Relaxed crystal structures

Hf2ZrGe2 (Cmmm), relaxed in r2SCAN:
{"group": "Cmmm", "cell": {"a": 10.094, "b": 10.112, "c": 3.723}, "sites": [["Hf", "4f", 0.25, 0.25, 0.5], ["Hf", "4g", 0.1696, 0, 0], ["Zr", "4i", 0, 0.3299, 0], ["Ge", "4h", 0.368, 0, 0.5], ["Ge", "4j", 0, 0.1296, 0.5]]}
